Relaxed structures from a DFT study of a Si dangling bond (backed by three Si) near the interface of Al-doped HfO2/SiO2 on Si(001)

They can include metastable forms and reference structures, such as a clean host or a free molecule. Learned potentials proposed many of the starting structures, and made any amorphous part.

A periodic cell (Al4H3Hf30O130Si122, charge -1), relaxed in r2SCAN:
289
Lattice="10.8885 0 0 0 10.8885 0 1.0586 -0.7859 38.2747" pbc="T T T"
O 2.981 2.769 0.132
Si 9.389 9.179 0.3
Si 1.973 1.511 0.416
Si 4.736 9.83 0.379
Si 6.367 0.658 0.548
Si 9.957 4.237 0.469
Si 1.222 6.492 0.526
Si 7.226 6.926 0.565
Si 4.109 3.818 0.655
Si 0.234 2.591 1.668
Si 0.109 8.124 1.742
Si 3.074 10.786 1.731
Si 8.286 10.761 1.676
Si 5.644 2.536 1.83
Si 2.886 5.417 1.823
Si 8.404 5.355 1.834
Si 5.649 8.18 1.778
Si 9.71 1.246 3.008
Si 1.582 9.474 3.028
Si 1.547 3.97 3.137
Si 7.016 3.959 3.115
Si 4.3 6.781 3.113
Si 4.247 1.274 3.227
Si 9.719 6.75 3.198
Si 7.049 9.405 3.184
Si 0.208 -0.075 4.409
Si 8.398 2.615 4.449
Si 5.653 5.365 4.45
Si 2.907 2.662 4.542
Si 0.209 5.355 4.495
Si 2.91 8.116 4.457
Si 5.659 10.79 4.505
Si 8.382 8.08 4.57
Si 1.537 1.274 5.847
Si 7.026 1.279 5.835
Si 4.3 4.028 5.845
Si 9.727 3.991 5.846
Si 1.582 6.729 5.832
Si 9.773 9.462 5.841
Si 6.994 6.706 5.873
Si 4.276 9.445 5.858
Si 2.915 -0.076 7.215
Si 8.392 -0.076 7.185
Si 5.658 2.649 7.189
Si 11.085 2.639 7.217
Si 8.367 5.347 7.224
Si 2.95 5.385 7.196
Si 0.219 8.084 7.196
Si 5.632 8.079 7.223
Si 1.591 4.015 8.546
Si 7.022 9.465 8.548
Si 4.299 1.294 8.567
Si 9.723 1.27 8.572
Si 7.001 3.99 8.58
Si 4.28 6.722 8.592
Si 9.74 6.734 8.574
Si 1.555 9.435 8.57
Si 5.678 -0.062 9.929
Si 11.07 -0.103 9.928
Si 8.355 2.613 9.925
Si 2.933 2.655 9.928
Si 5.647 5.359 9.94
Si 11.137 5.377 9.916
Si 2.915 8.089 9.93
Si 8.366 8.112 9.926
Si 1.563 1.256 11.25
Si 9.762 3.975 11.207
Si 4.293 9.451 11.246
Si 4.297 4.001 11.318
Si 1.581 6.744 11.33
Si 6.994 6.758 11.275
Si 9.7 9.466 11.339
Si 7.028 1.277 11.352
Si 8.435 5.377 12.51
Si 2.957 -0.075 12.597
Si 11.061 2.584 12.59
Si 5.664 2.65 12.697
Si 2.972 5.389 12.686
Si 5.592 8.106 12.653
Si 11.082 8.112 12.679
Si 8.349 -0.087 12.778
Si 1.555 3.964 13.878
Si 7.069 4.105 13.916
Si 4.293 1.257 14.028
Si 9.707 6.715 13.977
Si 1.602 9.473 13.991
Si 9.74 1.293 14.123
Si 4.309 6.729 14.132
Si 6.912 9.434 14.1
Si 2.737 2.494 15.247
Si 10.902 5.097 15.191
Si 6.25 5.877 15.221
Si 7.899 7.612 15.172
Si 0.595 0.218 15.336
Si 8.597 3.013 15.291
Si 3.047 8.276 15.413
Si 5.26 10.52 15.454
O 1.641 1.39 15.793
O 9.77 4.059 15.757
O 4.157 9.382 15.893
H 3.344 3.161 16.426
O 0.839 5.583 16.506
H 8.249 7.928 16.578
O 7.822 2.645 16.69
O 6.186 5.39 16.795
O 2.312 7.722 16.783
O 11.163 10.388 16.78
O 5.676 0.294 16.884
Si 1.219 6.77 17.514
O 9.742 1.391 17.859
O 10.745 7.559 17.884
Si 8.333 2.119 18.127
Si 10.538 0.032 18.159
O 4.086 5.102 18.248
Si 5.627 5.575 18.28
Si 6.004 0.136 18.462
O 7.246 1.13 18.746
O 9.548 9.767 18.702
O 5.712 7.095 18.805
O 6.488 9.519 18.763
O 1.782 6.115 18.887
O 8.274 7.563 18.993
Si 9.761 8.186 18.992
O 8.576 3.263 19.246
O 6.405 4.655 19.343
O 0.714 0.342 19.358
Si 2.999 5.197 19.428
Si 6.798 8.101 19.446
O 4.814 0.557 19.476
O 2.523 3.675 19.807
Si 7.609 4.094 20.233
O 10.431 8.026 20.453
O 8.552 5.293 20.827
O 3.642 5.87 20.757
Si 11.181 0.692 20.884
O 9.554 0.942 20.928
O 6.73 8.148 21.06
O 6.873 0.152 21.319
O 0.977 2.084 21.345
Si 2.291 3.043 21.276
Hf 4.907 0.687 21.451
O 6.935 3.239 21.455
Si 8.339 0.442 21.844
O 3.53 2.194 21.889
O 0.653 10.35 21.875
O 1.902 7.857 22.209
O 3.888 10.13 22.203
O 2.025 4.318 22.26
Si 9.096 5.685 22.287
Hf 10.864 8.529 22.268
Al 7.594 8.492 22.488
O 8.851 9.847 22.508
O 10.647 5.491 22.631
Hf 2.997 6.295 22.552
O 8.922 7.299 22.675
O 8.171 1.352 23.199
O 8.157 4.796 23.299
O 5.446 1.44 23.391
Hf 6.839 2.954 23.433
O 4.208 7.547 23.515
Al 0.846 4.439 23.645
Hf 2.903 9.3 23.648
O 6.942 8.947 24.067
O 5.092 3.775 24.348
O 1.957 5.716 24.338
O 0.786 8.75 24.26
Hf 3.79 2.054 24.47
O 1.955 3.055 24.543
O 2.627 0.299 24.59
O 10.365 3.767 24.642
Hf 8.471 -0.285 24.673
O 10.271 0.538 24.659
Hf 8.75 5.081 25.277
O 6.925 6.159 25.291
Hf 5.578 7.888 25.264
Hf 11.188 2.044 25.427
O 7.518 3.401 25.389
O 3.973 9.239 25.425
O 10.202 6.32 25.769
O 7.537 0.835 25.87
O 4.337 6.312 25.94
O 9.234 9.302 26.027
Hf 10.98 8.195 26.058
Hf 5.689 4.7 26.152
Hf 2.507 5.323 26.214
O 4.315 1.419 26.321
Hf 2.971 -0.205 26.686
O 1.551 1.432 26.86
O 3.862 3.96 26.864
O 1.498 6.858 27.048
O 6.332 8.503 27.042
O 1.419 9.359 27.133
Hf 8.051 2.227 27.2
O 10.056 2.241 27.168
O 0.972 4.309 27.166
O 8.667 4.65 27.352
O 6.247 3.221 27.583
O 6.122 5.843 27.903
O 9.921 7.666 27.867
Hf 10.392 5.67 28.023
Hf 8.643 9.262 28.039
O 3.836 9.068 28.214
O 7.92 0.36 28.34
Hf 4.391 2.415 28.298
Hf 0.939 2.617 28.496
O 3.127 0.746 28.551
Hf 5.598 7.664 28.74
Hf 2.033 8.015 28.7
O 3.582 6.593 28.999
O 10.173 9.972 29.056
O 2.734 3.337 29.173
Hf 7.082 4.699 29.21
O 7.956 2.819 29.428
O 7.599 8.252 29.377
O 5.417 0.935 29.481
O 10.802 4.096 29.48
O 11.63 6.603 29.614
O 5.195 3.879 29.818
O 8.892 5.764 29.779
Hf 3.887 -0.545 29.915
Hf 7.389 1.071 30.098
O 1.871 9.503 30.129
Hf 3.574 5.009 30.225
O 11.687 1.514 30.273
O 6.429 6.304 30.451
O 5.032 8.676 30.481
Hf 10.917 -0.413 30.75
Al 8.059 7.091 30.77
O 8.9 0.196 31.136
Hf 10.914 5.36 31.064
O 1.948 4.853 31.45
O 3.804 -0.052 31.799
O 6.541 0.322 31.84
O 4.016 6.158 31.798
Al 1.191 2.207 31.895
O 7.46 8.256 32.023
O 9.449 6.625 32.051
O 10.079 9.173 32.223
O 10.85 3.475 32.342
Hf 5.407 7.636 32.286
O 0.913 7.074 32.518
O 11.44 0.67 32.621
O 2.727 2.49 32.631
Si 5.125 0.032 32.691
Hf 7.949 10.037 32.773
Si 10.365 7.715 32.907
O 7.244 3.459 33.125
O 6.248 6.065 33.215
Hf 2.541 6.038 33.261
O 5.65 9.496 33.257
O 3.507 8.017 33.357
O 5.091 1.425 33.477
O 4.646 3.955 33.525
O 9.136 1.429 33.586
Si 3.905 2.51 33.72
Si 6.159 4.567 33.754
Si 10.664 0.948 34.032
Si 10.923 3.734 34.017
Si 8.263 2.735 34.197
O 1.029 4.942 34.191
O 9.388 3.871 34.539
O 10.092 7.99 34.495
O 11.387 2.272 34.629
O 3.47 -0.424 34.657
O 7.6 -0.45 34.685
Si 3.196 8.873 34.723
O 10.649 -0.343 34.975
O 3.451 5.886 35.001
O 1.608 8.641 34.97
O 3.468 2.127 35.242
O 6.592 4.579 35.291
O 7.472 2.063 35.414
Si 11.001 9.011 35.445
Si 7.062 0.539 35.867
Si 3.854 0.652 35.859
O 4.034 8.23 35.935
O 5.448 0.504 36.121
Si 3.893 6.657 36.343
Si 6.359 4.933 36.835
O 5.283 6.124 36.941
O 10.843 8.889 37.029
O 2.879 0.248 37.094
O 7.834 0.269 37.25
H 10.364 2.903 37.523
O 7.742 5.41 37.477
O 2.773 6.52 37.479
O 5.83 3.604 37.554
O 1.243 4.564 38.244
O 9.377 7.21 38.253

A periodic cell (Al4H3Hf30O130Si122, charge -1), relaxed in r2SCAN:
289
Lattice="10.8885 0 0 0 10.8885 0 1.0586 -0.7859 38.2747" pbc="T T T"
O 2.988 2.765 0.133
Si 9.401 9.171 0.307
Si 1.982 1.506 0.421
Si 4.744 9.83 0.386
Si 9.965 4.237 0.474
Si 1.233 6.488 0.532
Si 6.38 0.653 0.557
Si 7.236 6.921 0.574
Si 4.117 3.812 0.66
Si 0.241 2.59 1.669
Si 0.12 8.121 1.748
Si 3.082 10.786 1.738
Si 8.298 10.758 1.681
Si 5.654 2.534 1.834
Si 2.895 5.413 1.827
Si 8.414 5.355 1.843
Si 5.656 8.179 1.781
Si 9.716 1.249 3.011
Si 1.588 9.478 3.032
Si 1.552 3.971 3.14
Si 7.02 3.963 3.119
Si 4.304 6.783 3.116
Si 4.254 1.277 3.231
Si 9.727 6.752 3.204
Si 7.056 9.405 3.187
Si 0.214 -0.07 4.412
Si 8.403 2.62 4.452
Si 2.913 2.667 4.545
Si 0.216 5.358 4.499
Si 5.658 5.371 4.453
Si 2.915 8.121 4.458
Si 5.667 10.793 4.508
Si 8.388 8.084 4.574
Si 1.54 1.282 5.85
Si 7.029 1.287 5.836
Si 4.302 4.037 5.847
Si 9.73 3.998 5.847
Si 1.585 6.738 5.833
Si 9.776 9.471 5.843
Si 6.997 6.713 5.876
Si 4.279 9.452 5.858
Si 2.919 -0.067 7.216
Si 8.395 -0.064 7.186
Si 0.199 2.649 7.218
Si 5.662 2.659 7.189
Si 2.953 5.397 7.197
Si 8.37 5.357 7.224
Si 0.222 8.094 7.196
Si 5.634 8.089 7.223
Si 1.59 4.031 8.544
Si 7.021 9.479 8.546
Si 4.3 1.307 8.565
Si 9.725 1.284 8.572
Si 7.003 4.002 8.58
Si 4.28 6.736 8.592
Si 9.741 6.747 8.572
Si 1.557 9.449 8.57
Si 11.073 -0.086 9.928
Si 5.679 -0.046 9.927
Si 8.358 2.629 9.926
Si 2.934 2.674 9.922
Si 5.647 5.373 9.937
Si 11.136 5.392 9.916
Si 2.914 8.104 9.93
Si 8.366 8.129 9.921
Si 1.561 1.283 11.245
Si 9.76 3.994 11.209
Si 4.291 9.472 11.242
Si 4.295 4.018 11.314
Si 1.577 6.762 11.33
Si 6.994 6.775 11.268
Si 9.698 9.483 11.334
Si 7.029 1.294 11.351
Si 8.432 5.4 12.509
Si 2.958 -0.042 12.586
Si 11.06 2.607 12.594
Si 5.594 8.124 12.641
Si 5.665 2.672 12.692
Si 2.967 5.406 12.682
Si 11.076 8.132 12.676
Si 8.352 -0.068 12.774
Si 1.553 3.989 13.887
Si 7.062 4.133 13.914
Si 4.295 1.283 14.023
Si 9.701 6.736 13.98
Si 1.59 9.515 13.968
Si 9.735 1.317 14.123
Si 4.305 6.752 14.117
Si 6.914 9.449 14.087
Si 2.74 2.516 15.248
Si 10.894 5.12 15.2
Si 6.235 5.899 15.224
Si 7.89 7.63 15.175
Si 0.589 0.247 15.341
Si 8.586 3.037 15.289
Si 3.042 8.32 15.364
Si 5.27 10.54 15.437
O 1.644 1.412 15.792
O 9.762 4.078 15.761
O 4.158 9.408 15.863
H 3.35 3.18 16.428
O 0.817 5.624 16.519
H 8.233 7.954 16.579
O 7.794 2.667 16.677
O 2.272 7.79 16.717
O 6.15 5.407 16.795
O 11.15 10.429 16.789
O 5.697 0.291 16.871
Si 1.184 6.862 17.472
O 9.715 1.43 17.849
O 10.703 7.643 17.825
Si 8.298 2.144 18.117
Si 10.512 0.076 18.161
O 4.027 5.162 18.229
Si 5.583 5.588 18.28
Si 6.007 0.119 18.453
O 7.22 1.15 18.745
O 6.529 9.512 18.737
O 9.517 9.816 18.707
O 5.713 7.096 18.826
O 1.766 6.301 18.87
O 8.282 7.569 19
Si 9.748 8.234 18.976
O 8.538 3.295 19.23
O 6.329 4.63 19.336
O 0.677 0.399 19.367
Si 2.921 5.305 19.39
Si 6.806 8.105 19.45
O 4.801 0.478 19.457
O 2.296 3.835 19.724
Si 7.555 4.104 20.219
O 10.444 8.074 20.427
O 3.596 5.915 20.732
O 8.472 5.321 20.814
Si 11.151 0.75 20.894
O 9.521 0.984 20.961
O 6.735 8.167 21.065
Si 2.261 3.103 21.164
O 6.837 0.193 21.336
Hf 4.853 0.72 21.427
O 0.953 2.139 21.356
O 6.915 3.234 21.448
O 3.574 2.258 21.494
Si 8.303 0.458 21.862
O 0.629 10.401 21.88
O 1.896 7.894 22.206
Hf 10.871 8.573 22.243
O 3.836 10.17 22.217
O 2.082 4.298 22.276
Si 9.077 5.682 22.258
O 10.632 5.434 22.538
Hf 2.985 6.324 22.539
Al 7.596 8.482 22.501
O 8.831 9.858 22.516
O 8.943 7.298 22.662
O 8.124 1.335 23.239
O 8.152 4.798 23.292
O 5.304 1.524 23.431
Hf 6.798 2.952 23.415
O 4.199 7.556 23.521
Al 0.833 4.449 23.585
Hf 2.899 9.34 23.674
O 6.94 8.903 24.088
O 5.136 3.843 24.332
O 1.885 5.772 24.294
O 0.787 8.781 24.26
O 10.381 3.752 24.605
Hf 8.52 -0.294 24.686
O 2.695 0.355 24.67
O 10.295 0.572 24.671
O 2.007 3.175 24.662
Hf 3.85 2.147 24.789
Hf 8.747 5.04 25.262
O 6.931 6.131 25.306
Hf 5.561 7.851 25.26
O 7.522 3.363 25.389
O 3.96 9.203 25.449
Hf 11.214 2.071 25.46
O 10.197 6.274 25.765
O 7.573 0.796 25.898
O 4.306 6.214 25.949
Hf 11.017 8.125 26.04
O 9.283 9.27 26.03
Hf 2.479 5.168 26.101
Hf 5.712 4.684 26.161
O 4.463 1.237 26.484
O 3.863 3.708 26.626
Hf 2.992 -0.264 26.737
O 1.627 1.434 26.854
O 1.528 6.749 27.03
O 6.308 8.451 27.038
O 0.96 4.228 27.142
O 1.438 9.286 27.14
Hf 8.073 2.2 27.211
O 10.087 2.182 27.191
O 8.682 4.598 27.354
O 6.257 3.196 27.6
O 6.118 5.803 27.92
O 9.975 7.626 27.87
Hf 10.42 5.616 28.016
Hf 8.703 9.23 28.043
O 3.844 9.041 28.23
O 7.942 0.317 28.355
Hf 4.439 2.335 28.353
Hf 0.998 2.561 28.517
O 3.085 0.724 28.632
Hf 2.049 7.933 28.68
Hf 5.621 7.637 28.752
O 3.622 6.565 29.028
O 2.785 3.359 29.114
O 10.214 9.955 29.062
Hf 7.108 4.662 29.216
O 7.972 2.776 29.437
O 7.637 8.213 29.365
O 5.427 0.884 29.507
O 10.844 4.049 29.482
O 11.655 6.55 29.613
O 5.227 3.832 29.847
O 8.921 5.72 29.779
Hf 3.862 -0.604 29.949
Hf 7.414 1.024 30.109
O 1.881 9.427 30.143
Hf 3.617 4.983 30.249
O 0.838 1.481 30.298
O 6.459 6.269 30.457
O 5.058 8.644 30.496
Hf 10.949 -0.452 30.768
Al 8.087 7.056 30.769
O 8.929 0.159 31.147
Hf 10.942 5.316 31.066
O 1.982 4.816 31.454
O 3.825 -0.095 31.829
O 4.048 6.13 31.822
O 6.568 0.286 31.854
Al 1.218 2.172 31.921
O 9.475 6.589 32.049
O 7.489 8.228 32.021
O 10.109 9.135 32.229
Hf 5.435 7.611 32.3
O 10.88 3.445 32.357
O 0.936 7.031 32.525
O 11.464 0.633 32.639
O 2.76 2.459 32.637
Si 5.153 0 32.708
Hf 7.977 10.003 32.786
Si 10.389 7.675 32.911
O 7.274 3.44 33.134
O 6.281 6.043 33.225
Hf 2.569 6.01 33.275
O 5.682 9.465 33.277
O 3.528 7.996 33.364
O 5.123 1.399 33.484
O 4.675 3.932 33.531
O 9.16 1.407 33.593
Si 3.937 2.485 33.727
Si 6.188 4.546 33.763
Si 10.682 0.918 34.045
Si 10.952 3.705 34.033
Si 8.288 2.712 34.206
O 1.065 4.906 34.208
O 10.114 7.955 34.499
O 11.412 2.239 34.641
O 9.416 3.845 34.552
O 7.625 -0.472 34.695
O 3.491 -0.443 34.664
Si 3.214 8.854 34.728
O 10.656 -0.375 34.983
O 3.479 5.867 35.012
O 1.626 8.62 34.971
O 3.496 2.107 35.248
O 6.616 4.561 35.301
O 7.492 2.042 35.42
Si 11.018 8.98 35.45
Si 7.083 0.519 35.875
Si 3.875 0.632 35.868
O 4.053 8.216 35.941
O 5.469 0.482 36.128
Si 3.916 6.645 36.353
Si 6.378 4.921 36.843
O 5.309 6.118 36.948
O 10.864 8.865 37.033
O 2.895 0.234 37.1
O 7.854 0.256 37.259
H 10.368 2.906 37.528
O 7.761 5.395 37.487
O 2.792 6.51 37.485
O 5.84 3.595 37.558
O 1.25 4.564 38.248
O 9.383 7.208 38.26

A periodic cell (Al4H3Hf30O130Si122, net moment 1 μB), relaxed in r2SCAN:
289
Lattice="10.8885 0 0 0 10.8885 0 1.0586 -0.7859 38.2747" pbc="T T T"
O 2.971 2.778 0.139
Si 9.391 9.179 0.28
Si 1.943 1.54 0.389
Si 9.955 4.242 0.447
Si 6.444 0.744 0.54
Si 1.222 6.493 0.516
Si 7.256 6.896 0.541
Si 4.093 3.838 0.645
Si 4.799 9.923 0.669
Si 0.214 2.595 1.657
Si 0.092 8.113 1.732
Si 8.301 10.755 1.68
Si 5.634 2.565 1.828
Si 8.413 5.346 1.834
Si 2.862 5.409 1.831
Si 5.669 8.091 1.799
Si 2.97 10.824 1.772
Si 9.706 1.252 3.015
Si 1.528 3.96 3.137
Si 7.017 3.966 3.121
Si 4.265 6.756 3.136
Si 1.541 9.446 3.053
Si 4.255 1.278 3.231
Si 9.712 6.746 3.198
Si 7.036 9.413 3.185
Si 0.186 -0.079 4.423
Si 8.388 2.613 4.457
Si 2.888 2.651 4.541
Si 0.196 5.347 4.499
Si 5.642 5.356 4.461
Si 2.895 8.111 4.475
Si 5.647 10.784 4.52
Si 8.361 8.068 4.566
Si 7.017 1.277 5.842
Si 4.285 4.014 5.847
Si 1.565 6.718 5.84
Si 9.746 9.455 5.844
Si 1.524 1.265 5.854
Si 9.715 3.988 5.853
Si 6.979 6.7 5.88
Si 4.261 9.44 5.87
Si 2.9 -0.082 7.226
Si 8.376 -0.081 7.193
Si 5.644 2.642 7.195
Si 11.073 2.634 7.222
Si 8.355 5.342 7.23
Si 2.935 5.373 7.2
Si 0.198 8.076 7.197
Si 5.618 8.072 7.23
Si 4.285 1.288 8.574
Si 9.712 1.265 8.575
Si 1.578 4.008 8.553
Si 6.987 3.985 8.584
Si 4.266 6.712 8.595
Si 9.725 6.728 8.581
Si 1.536 9.427 8.573
Si 7.008 9.458 8.555
Si 5.664 -0.069 9.933
Si 11.056 -0.109 9.933
Si 2.92 2.65 9.935
Si 8.342 2.608 9.927
Si 5.634 5.353 9.944
Si 11.124 5.37 9.921
Si 2.897 8.08 9.93
Si 8.352 8.107 9.933
Si 9.748 3.969 11.209
Si 4.277 9.443 11.245
Si 1.55 1.249 11.254
Si 4.285 3.996 11.322
Si 1.567 6.738 11.334
Si 6.98 6.752 11.28
Si 9.686 9.461 11.344
Si 7.016 1.271 11.354
Si 8.422 5.371 12.512
Si 2.945 -0.082 12.6
Si 11.047 2.577 12.592
Si 5.653 2.645 12.698
Si 2.96 5.385 12.689
Si 5.577 8.1 12.655
Si 11.07 8.108 12.682
Si 8.336 -0.091 12.781
Si 1.543 3.96 13.875
Si 7.057 4.1 13.917
Si 4.281 1.252 14.027
Si 9.694 6.711 13.977
Si 1.591 9.466 13.993
Si 9.728 1.288 14.125
Si 4.297 6.725 14.136
Si 6.897 9.43 14.101
Si 2.727 2.493 15.245
Si 10.892 5.094 15.191
Si 6.239 5.872 15.223
Si 7.887 7.609 15.172
Si 0.585 0.214 15.338
Si 8.585 3.008 15.295
Si 3.035 8.271 15.42
Si 5.25 10.519 15.459
O 9.76 4.055 15.749
O 1.63 1.388 15.782
O 4.146 9.379 15.887
H 3.336 3.162 16.421
O 0.834 5.582 16.497
H 8.238 7.927 16.575
O 7.813 2.641 16.689
O 6.175 5.383 16.79
O 2.302 7.717 16.785
O 11.158 10.383 16.777
O 5.665 0.298 16.881
Si 1.207 6.764 17.517
O 9.741 1.39 17.846
O 10.732 7.553 17.877
Si 8.331 2.114 18.126
Si 10.532 0.03 18.158
O 4.075 5.095 18.239
Si 5.616 5.569 18.28
Si 5.997 0.136 18.463
O 7.25 1.116 18.738
O 9.54 9.765 18.694
O 5.703 7.088 18.799
O 6.466 9.513 18.751
O 1.77 6.101 18.883
O 8.261 7.564 18.979
Si 9.749 8.184 18.987
O 8.572 3.26 19.241
O 6.397 4.644 19.335
O 0.711 0.341 19.353
Si 2.992 5.188 19.425
Si 6.786 8.1 19.439
O 4.811 0.572 19.473
O 2.523 3.665 19.808
Si 7.603 4.092 20.228
O 10.42 8.021 20.445
O 3.639 5.867 20.747
O 8.543 5.295 20.818
Si 11.18 0.688 20.881
O 9.553 0.94 20.918
O 6.723 8.151 21.052
O 6.872 0.152 21.314
O 0.979 2.077 21.347
Si 2.287 3.042 21.28
O 6.932 3.236 21.45
Hf 4.909 0.697 21.451
Si 8.339 0.442 21.838
O 3.528 2.201 21.907
O 0.649 10.343 21.869
O 1.902 7.866 22.194
O 3.885 10.142 22.194
O 2.015 4.32 22.256
Si 9.086 5.693 22.277
Hf 10.859 8.522 22.261
Hf 2.997 6.307 22.542
Al 7.584 8.499 22.481
O 8.85 9.849 22.505
O 10.641 5.514 22.62
O 8.909 7.304 22.669
O 8.176 1.353 23.193
O 8.157 4.797 23.292
O 5.453 1.443 23.387
Hf 6.846 2.954 23.43
O 4.206 7.561 23.502
Al 0.839 4.465 23.635
Hf 2.897 9.31 23.635
O 6.937 8.953 24.062
O 0.786 8.754 24.249
O 5.1 3.778 24.348
O 1.945 5.747 24.318
Hf 3.795 2.064 24.46
O 2.621 0.317 24.583
O 1.978 3.105 24.58
O 10.371 3.777 24.63
Hf 8.485 -0.282 24.667
O 10.278 0.551 24.657
Hf 8.747 5.089 25.269
O 6.928 6.164 25.286
Hf 5.571 7.894 25.252
Hf 11.196 2.059 25.423
O 7.528 3.404 25.386
O 3.968 9.25 25.413
O 10.205 6.317 25.78
O 7.545 0.838 25.863
O 4.334 6.306 25.921
Hf 10.997 8.19 26.048
O 9.247 9.298 26.02
Hf 5.691 4.709 26.148
Hf 2.504 5.301 26.184
O 4.318 1.427 26.315
Hf 2.974 -0.195 26.674
O 1.553 1.435 26.859
O 3.869 3.968 26.874
O 1.52 6.849 27.035
O 6.327 8.506 27.03
O 1.43 9.358 27.124
Hf 8.057 2.233 27.187
O 10.062 2.248 27.16
O 0.974 4.308 27.17
O 8.669 4.655 27.35
O 6.254 3.227 27.581
O 6.127 5.85 27.899
O 9.954 7.676 27.875
Hf 10.395 5.671 28.015
Hf 8.665 9.267 28.03
O 3.843 9.073 28.21
O 7.932 0.36 28.33
Hf 4.397 2.421 28.29
O 3.133 0.752 28.546
Hf 0.947 2.616 28.49
Hf 5.606 7.672 28.728
Hf 2.044 8.012 28.683
O 3.599 6.606 29.003
O 10.187 9.99 29.052
O 2.738 3.34 29.177
Hf 7.089 4.702 29.201
O 7.961 2.822 29.425
O 7.614 8.257 29.364
O 5.426 0.94 29.477
O 10.804 4.089 29.484
O 11.653 6.592 29.614
O 5.201 3.891 29.817
O 8.904 5.768 29.772
Hf 3.892 -0.54 29.903
Hf 7.399 1.071 30.083
O 1.879 9.502 30.124
Hf 3.578 5.014 30.214
O 11.701 1.516 30.276
O 6.442 6.313 30.453
O 5.047 8.685 30.477
Hf 10.939 -0.409 30.741
Al 8.075 7.095 30.752
O 8.912 0.197 31.137
Hf 10.928 5.356 31.051
O 1.961 4.847 31.464
O 3.815 -0.045 31.793
O 6.556 0.325 31.834
O 4.026 6.156 31.799
Al 1.208 2.211 31.892
O 9.472 6.63 32.043
O 7.48 8.259 32.012
O 10.1 9.177 32.227
Hf 5.423 7.634 32.264
O 10.867 3.474 32.36
O 0.939 7.075 32.537
O 11.457 0.674 32.624
O 2.74 2.481 32.644
Si 5.142 0.027 32.673
Hf 7.971 10.037 32.749
Si 10.385 7.715 32.901
O 7.266 3.46 33.136
O 6.267 6.066 33.21
O 5.657 9.492 33.248
Hf 2.558 6.028 33.262
O 3.529 8.004 33.378
O 5.106 1.404 33.495
O 4.664 3.948 33.52
O 9.154 1.427 33.602
Si 3.926 2.503 33.717
Si 6.173 4.57 33.741
Si 10.687 0.949 34.033
Si 10.947 3.731 34.029
Si 8.286 2.736 34.202
O 1.062 4.931 34.218
O 10.115 7.989 34.495
O 11.404 2.267 34.649
O 9.409 3.868 34.559
O 7.606 -0.453 34.675
O 3.477 -0.429 34.663
Si 3.22 8.866 34.734
O 10.677 -0.343 34.981
O 3.488 5.885 35.017
O 1.638 8.627 35.01
O 3.498 2.13 35.252
O 6.582 4.59 35.29
O 7.477 2.069 35.421
Si 11.022 9.01 35.436
Si 7.067 0.54 35.837
Si 3.87 0.65 35.846
O 4.067 8.249 35.968
O 5.46 0.475 36.154
Si 3.923 6.666 36.344
Si 6.361 4.947 36.824
O 5.327 6.176 36.969
O 10.845 8.895 37.028
O 2.887 0.249 37.089
O 7.844 0.24 37.227
H 10.353 2.91 37.507
O 7.76 5.379 37.472
O 2.811 6.527 37.496
O 5.805 3.63 37.551
O 1.243 4.568 38.23
O 9.366 7.219 38.244
